Relaxed surfaces of VTiGa6 (P4/mmm)

Miller indices refer to the conventional cell with roughly a = 3.7 Å, c = 8.5 Å. A slab's termination, or an adsorbate's site, needn't be the most stable one. Unless it was free, the lattice is the bulk crystal's, which may come from another functional.

A (112) slab (30 Ga, 5 Ti and 5 V atoms, net moment 8.6 μB), relaxed in r2SCAN+rVV10:
40
Lattice="5.2519 0 0 0 10.0401 0 0 0 23.6907" pbc="T T F"
Ga 0 3.664 6.99
Ga 0 8.89 7.133
Ga 1.35 1.212 7.178
Ga 3.902 1.212 7.178
Ga 1.341 6.161 7.34
Ga 3.911 6.161 7.34
Ti 2.626 3.64 7.423
V 2.626 8.608 7.533
Ga 2.626 2.162 9.544
V 0 7.29 9.53
Ti 0 2.277 9.565
Ga 1.306 4.759 9.59
Ga 3.946 4.759 9.59
Ga 2.626 7.218 9.646
Ga 1.295 9.789 9.556
Ga 3.957 9.789 9.556
Ga 0 0.899 11.845
Ti 2.626 0.899 11.845
Ga 0 5.919 11.845
V 2.626 5.919 11.845
Ga 1.328 8.414 11.831
Ga 3.924 8.414 11.831
Ga 1.328 3.424 11.86
Ga 3.924 3.424 11.86
Ga 2.626 4.62 14.045
Ga 1.295 2.05 14.134
Ga 3.957 2.05 14.134
Ga 1.306 7.08 14.101
Ga 3.946 7.08 14.101
Ti 0 9.561 14.126
Ga 2.626 9.676 14.147
V 0 4.549 14.161
V 2.626 3.23 16.158
Ti 2.626 8.198 16.268
Ga 1.341 5.678 16.35
Ga 3.911 5.678 16.35
Ga 1.35 0.586 16.513
Ga 3.902 0.586 16.513
Ga 0 2.949 16.557
Ga 0 8.174 16.701

A (101) slab (48 Ga, 8 Ti and 8 V atoms, net moment 5.7 μB), relaxed in r2SCAN+rVV10:
64
Lattice="7.4273 0 0 0 9.328 0 0 0 28.3266" pbc="T T F"
Ga 7.38 4.599 7.461
Ga 1.906 8.89 7.482
Ga 3.677 1.362 8.035
Ga 0.042 1.217 8.117
Ga 1.886 6.083 8.132
Ga 5.526 6.205 8.083
Ti 5.641 3.148 9.011
Ti 1.779 3.185 9.02
V 3.675 7.8 9.138
V 0.049 7.829 9.154
Ga 5.541 0.37 9.632
Ga 3.735 5.063 9.649
Ga 1.879 0.464 9.95
Ga 7.415 5.177 9.991
Ga 7.414 2.341 10.732
Ga 3.727 2.378 10.659
Ga 1.882 7.009 10.803
Ga 5.548 7.041 10.756
Ga 1.906 4.406 11.574
Ga 5.523 4.414 11.582
Ga 3.749 9.04 11.594
Ga 7.393 9.04 11.595
Ti 5.556 1.706 12.444
Ti 1.874 1.709 12.459
V 3.725 6.354 12.472
V 7.412 6.363 12.472
Ga 3.719 3.693 13.317
Ga 7.42 3.704 13.288
Ga 1.867 8.304 13.289
Ga 5.562 8.301 13.305
Ga 0.001 0.974 14.157
Ga 3.715 0.962 14.17
Ga 1.855 5.634 14.156
Ga 5.569 5.63 14.171
Ga 1.848 2.962 15.021
Ga 5.58 2.959 15.038
Ga 0.006 7.571 15.01
Ga 3.707 7.559 15.039
Ti 1.842 0.23 15.882
Ti 5.588 0.226 15.868
V 0.012 4.91 15.855
V 3.698 4.9 15.855
Ga 0.036 2.223 16.733
Ga 3.679 2.223 16.731
Ga 1.809 6.85 16.744
Ga 5.62 6.858 16.753
Ga 5.596 4.255 17.524
Ga 1.834 4.223 17.571
Ga 3.7 8.922 17.595
Ga 0.013 8.886 17.667
Ga 3.701 6.087 18.336
Ga 5.593 1.471 18.376
Ga 1.827 1.565 18.694
Ga 0.021 6.2 18.677
V 3.763 3.435 19.173
V 7.389 3.464 19.189
Ti 1.927 8.116 19.316
Ti 5.493 8.079 19.306
Ga 3.756 0.718 20.209
Ga 1.812 5.059 20.244
Ga 5.599 5.18 20.194
Ga 7.391 0.574 20.292
Ga 5.619 2.374 20.845
Ga 3.666 6.664 20.866

A (111) slab (60 Ga, 10 Ti and 10 V atoms, net moment 11.6 μB), relaxed in r2SCAN+rVV10:
80
Lattice="5.2519 0 0 0 17.9016 0 0 0 27.252" pbc="T T F"
Ga 0 3.58 7.021
Ti 2.626 3.855 7.432
Ga 1.363 1.467 7.917
Ga 3.889 1.467 7.917
Ga 1.306 10.398 8.07
Ga 3.946 10.398 8.07
Ga 2.626 8.014 8.431
Ga 0 17.038 8.366
V 0 8.144 8.802
V 2.626 17.12 8.814
Ga 1.293 5.755 8.939
Ga 3.959 5.755 8.939
Ga 1.348 14.779 9.116
Ga 3.903 14.779 9.116
Ga 0 12.475 9.267
Ti 2.626 12.218 9.711
Ti 0 3.246 9.857
Ga 2.626 3.174 9.899
Ga 1.284 0.818 10.511
Ga 3.968 0.818 10.511
Ga 1.318 9.751 10.548
Ga 3.934 9.751 10.548
Ga 0 7.303 11.153
V 2.626 7.389 11.173
Ga 2.626 16.279 11.18
V 0 16.357 11.158
Ga 1.332 5.003 11.616
Ga 3.92 5.003 11.616
Ga 1.291 13.932 11.649
Ga 3.96 13.932 11.649
Ti 0 11.526 12.278
Ga 2.626 11.507 12.263
Ga 0 2.543 12.407
Ti 2.626 2.527 12.448
Ga 1.325 0.09 13.053
Ga 3.927 0.09 13.053
Ga 1.311 9.017 13.051
Ga 3.941 9.017 13.051
V 0 6.64 13.626
Ga 2.626 6.64 13.626
Ga 0 15.59 13.626
V 2.626 15.59 13.626
Ga 1.311 4.262 14.201
Ga 3.941 4.262 14.201
Ga 1.325 13.189 14.199
Ga 3.927 13.189 14.199
Ga 0 10.737 14.845
Ti 2.626 10.752 14.804
Ti 0 1.753 14.974
Ga 2.626 1.772 14.989
Ga 1.332 8.277 15.636
Ga 3.92 8.277 15.636
Ga 1.291 17.249 15.603
Ga 3.96 17.249 15.603
V 2.626 5.89 16.079
Ga 0 5.976 16.099
V 0 14.824 16.094
Ga 2.626 14.902 16.072
Ga 1.318 3.529 16.704
Ga 3.934 3.529 16.704
Ga 1.284 12.461 16.741
Ga 3.968 12.461 16.741
Ti 0 10.034 17.395
Ga 2.626 10.105 17.353
Ti 2.626 1.061 17.541
Ga 0 0.805 17.985
Ga 1.348 16.402 18.136
Ga 3.903 16.402 18.136
Ga 1.293 7.524 18.313
Ga 3.959 7.524 18.313
V 0 5.135 18.45
V 2.626 14.061 18.438
Ga 2.626 5.265 18.821
Ga 0 14.142 18.886
Ga 1.306 2.881 19.182
Ga 3.946 2.881 19.182
Ga 1.363 11.813 19.335
Ga 3.889 11.813 19.335
Ti 2.626 9.424 19.82
Ga 0 9.699 20.231

A (001) slab (12 Ga, 2 Ti and 2 V atoms, net moment 1.2 μB), relaxed in r2SCAN+rVV10 with the first 8 atoms held:
16
Lattice="3.7137 0 0 0 3.7137 0 0 0 29.7114" pbc="T T F"
Ga 0 0 11.628
Ti 1.857 1.857 11.628
Ga 1.857 0 13.805
Ga 0 1.857 13.805
V 0 0 15.907
Ga 1.857 1.857 15.907
Ga 1.857 0 18.009
Ga 0 1.857 18.009
Ga 1.857 1.857 7.039
V 0 0 7.438
Ga 1.857 0 9.41
Ga 0 1.857 9.41
Ti 1.857 1.857 20.153
Ga 0 0 20.274
Ga 1.857 0 22.386
Ga 0 1.857 22.386

A (110) slab (24 Ga, 4 Ti and 4 V atoms, net moment 0.4 μB), relaxed in r2SCAN+rVV10:
32
Lattice="5.2519 0 0 0 8.5569 0 0 0 25.2038" pbc="T T F"
Ga 1.311 6.483 7.517
Ga 3.941 6.483 7.517
Ga 2.626 4.259 8.4
Ga 0 0.118 8.474
Ti 0 4.407 8.723
V 2.626 8.436 8.791
Ga 1.33 2.132 9.587
Ga 3.922 2.132 9.587
Ga 1.312 6.451 10.11
Ga 3.94 6.451 10.11
Ga 2.626 0.052 11.291
Ga 0 4.245 11.293
Ti 2.626 4.274 11.287
V 0 8.545 11.348
Ga 1.308 2.122 12.442
Ga 3.944 2.122 12.442
Ga 1.318 6.435 12.762
Ga 3.934 6.435 12.762
V 2.626 0.012 13.856
Ti 0 4.283 13.916
Ga 2.626 4.312 13.911
Ga 0 8.505 13.913
Ga 1.314 2.106 15.094
Ga 3.938 2.106 15.094
Ga 1.296 6.425 15.617
Ga 3.956 6.425 15.617
V 0 0.121 16.413
Ti 2.626 4.15 16.48
Ga 2.626 8.439 16.73
Ga 0 4.298 16.804
Ga 1.315 2.074 17.687
Ga 3.937 2.074 17.687

A (113) slab (72 Ga, 12 Ti and 12 V atoms, net moment 17.2 μB), relaxed in r2SCAN+rVV10:
96
Lattice="5.2519 0 0 0 23.2621 0 0 0 26.2914" pbc="T T F"
Ga 0 3.644 7.301
Ti 2.626 3.358 7.515
Ga 1.339 17.503 7.7
Ga 3.913 17.503 7.7
Ga 1.355 5.846 7.839
Ga 3.897 5.846 7.839
Ga 0 8.251 8.107
Ga 2.626 19.897 8.064
V 0 19.669 8.482
V 2.626 8.054 8.552
Ga 1.244 22.134 8.637
Ga 4.008 22.134 8.637
Ga 2.626 1.071 8.696
Ga 1.356 10.565 8.735
Ga 3.896 10.565 8.735
Ga 0 12.933 8.905
Ti 0 1.422 9.14
Ti 2.626 12.939 9.346
Ga 1.337 15.387 9.518
Ga 3.915 15.387 9.518
Ga 1.33 3.875 9.799
Ga 3.922 3.875 9.799
Ga 0 17.706 10.127
Ga 2.626 6.249 10.33
V 0 6.347 10.3
V 2.626 17.943 10.251
Ga 1.318 20.359 10.683
Ga 3.934 20.359 10.683
Ga 1.286 8.756 10.754
Ga 3.966 8.756 10.754
Ga 0 22.833 11.073
Ti 2.626 22.876 11.118
Ga 2.626 11.148 11.226
Ti 0 11.222 11.244
Ga 1.328 2.06 11.634
Ga 3.924 2.06 11.634
Ga 1.287 13.7 11.663
Ga 3.965 13.7 11.663
Ga 2.626 16.049 12.079
V 0 16.11 12.136
Ga 0 4.51 12.192
V 2.626 4.515 12.229
Ga 1.293 18.545 12.632
Ga 3.959 18.545 12.632
Ga 1.323 6.961 12.718
Ga 3.928 6.961 12.718
Ti 0 21.085 13.085
Ga 2.626 21.06 13.065
Ti 2.626 9.432 13.206
Ga 0 9.457 13.227
Ga 1.302 0.294 13.574
Ga 3.949 0.294 13.574
Ga 1.333 11.972 13.659
Ga 3.919 11.972 13.659
V 0 2.74 14.063
Ga 2.626 2.745 14.099
V 2.626 14.407 14.155
Ga 0 14.468 14.212
Ga 1.339 16.817 14.629
Ga 3.912 16.817 14.629
Ga 1.298 5.195 14.658
Ga 3.954 5.195 14.658
Ti 2.626 19.295 15.048
Ga 0 19.369 15.065
Ti 0 7.641 15.174
Ga 2.626 7.684 15.218
Ga 1.34 21.761 15.538
Ga 3.912 21.761 15.538
Ga 1.308 10.158 15.609
Ga 3.944 10.158 15.609
V 2.626 0.908 15.991
Ga 0 1.006 15.962
V 0 12.574 16.04
Ga 2.626 12.811 16.164
Ga 1.296 3.38 16.493
Ga 3.956 3.38 16.493
Ga 1.289 15.13 16.773
Ga 3.963 15.13 16.773
Ti 0 17.578 16.945
Ti 2.626 5.833 17.151
Ga 2.626 17.584 17.387
Ga 0 6.184 17.595
Ga 1.27 19.952 17.557
Ga 3.982 19.952 17.557
Ga 1.382 8.383 17.654
Ga 3.87 8.383 17.654
V 0 22.463 17.739
V 2.626 10.848 17.809
Ga 0 10.62 18.227
Ga 2.626 22.266 18.184
Ga 1.271 1.409 18.452
Ga 3.981 1.409 18.452
Ga 1.287 13.014 18.591
Ga 3.965 13.014 18.591
Ti 0 3.897 18.777
Ga 2.626 3.611 18.99
